Relaxed surfaces of Ir5Pd2 (R-3m)

Miller indices refer to the conventional cell with roughly a = 2.7 Å, c = 46.7 Å. A slab's termination, or an adsorbate's site, needn't be the most stable one. Unless it was free, the lattice is the bulk crystal's, which may come from another functional.

A (0001) slab (Ir5Pd2), relaxed in RPBE:
7
Lattice="2.7591 0 0 -1.3795 2.3894 0 0 0 27.7937" pbc="T T F"
Pd 0 0 7.167
Ir 0 1.593 9.465
Ir 1.38 0.796 11.65
Ir 0 0 13.897
Ir 0 1.593 16.144
Ir 1.38 0.796 18.329
Pd 0 0 20.627

A (0001) slab with H added as an adsorbate (HIr20Pd8), relaxed in RPBE with the first 20 atoms held:
29
Lattice="5.5182 0 0 -2.7591 4.7789 0 0 0 27.7937" pbc="T T F"
Pd 0 0 5.917
Pd 2.759 0 5.917
Pd -1.38 2.389 5.917
Pd 1.38 2.389 5.917
Ir 0 1.593 8.215
Ir 2.759 1.593 8.215
Ir -1.38 3.982 8.215
Ir 1.38 3.982 8.215
Ir 1.38 0.796 10.4
Ir 4.139 0.796 10.4
Ir 0 3.186 10.4
Ir 2.759 3.186 10.4
Ir 0 0 12.647
Ir 2.759 0 12.647
Ir -1.38 2.389 12.647
Ir 1.38 2.389 12.647
Ir 0 1.593 14.894
Ir 2.759 1.593 14.894
Ir -1.38 3.982 14.894
Ir 1.38 3.982 14.894
Ir 1.381 0.796 17.074
Ir 4.137 0.796 17.074
Ir 0 3.188 17.074
Ir 2.759 3.186 17.099
Pd 2.759 0 19.372
Pd 1.386 2.393 19.406
Pd 4.132 2.393 19.406
Pd 2.759 4.772 19.406
H 0 1.593 20.317

A (0001) slab with H added as an adsorbate (HIr20Pd8), relaxed in RPBE with the first 20 atoms held:
29
Lattice="5.5182 0 0 -2.7591 4.7789 0 0 0 27.7937" pbc="T T F"
Pd 0 0 5.917
Pd 2.759 0 5.917
Pd -1.38 2.389 5.917
Pd 1.38 2.389 5.917
Ir 0 1.593 8.215
Ir 2.759 1.593 8.215
Ir -1.38 3.982 8.215
Ir 1.38 3.982 8.215
Ir 1.38 0.796 10.4
Ir 4.139 0.796 10.4
Ir 0 3.186 10.4
Ir 2.759 3.186 10.4
Ir 0 0 12.647
Ir 2.759 0 12.647
Ir -1.38 2.389 12.647
Ir 1.38 2.389 12.647
Ir 0 1.593 14.894
Ir 2.759 1.593 14.894
Ir -1.38 3.982 14.894
Ir 1.38 3.982 14.894
Ir 1.38 0.796 17.075
Ir 4.139 0.794 17.08
Ir 0.002 3.187 17.08
Ir 2.757 3.187 17.08
Pd -1.38 2.389 19.351
Pd 1.38 2.397 19.414
Pd 0.006 4.775 19.414
Pd 2.753 4.775 19.414
H 1.38 0.796 20.308

A (0001) slab with H added as an adsorbate (HIr20Pd8), relaxed in RPBE with the first 20 atoms held:
29
Lattice="5.5182 0 0 -2.7591 4.7789 0 0 0 27.7937" pbc="T T F"
Pd 0 0 5.917
Pd 2.759 0 5.917
Pd -1.38 2.389 5.917
Pd 1.38 2.389 5.917
Ir 0 1.593 8.215
Ir 2.759 1.593 8.215
Ir -1.38 3.982 8.215
Ir 1.38 3.982 8.215
Ir 1.38 0.796 10.4
Ir 4.139 0.796 10.4
Ir 0 3.186 10.4
Ir 2.759 3.186 10.4
Ir 0 0 12.647
Ir 2.759 0 12.647
Ir -1.38 2.389 12.647
Ir 1.38 2.389 12.647
Ir 0 1.593 14.894
Ir 2.759 1.593 14.894
Ir -1.38 3.982 14.894
Ir 1.38 3.982 14.894
Ir 1.378 0.796 17.093
Ir 4.14 0.797 17.088
Ir 0.001 3.186 17.079
Ir 2.76 3.187 17.088
Pd 2.759 0.001 19.386
Pd 1.381 2.389 19.386
Pd 4.138 2.389 19.387
Pd 2.755 4.777 19.438
H 2.677 4.732 21.001
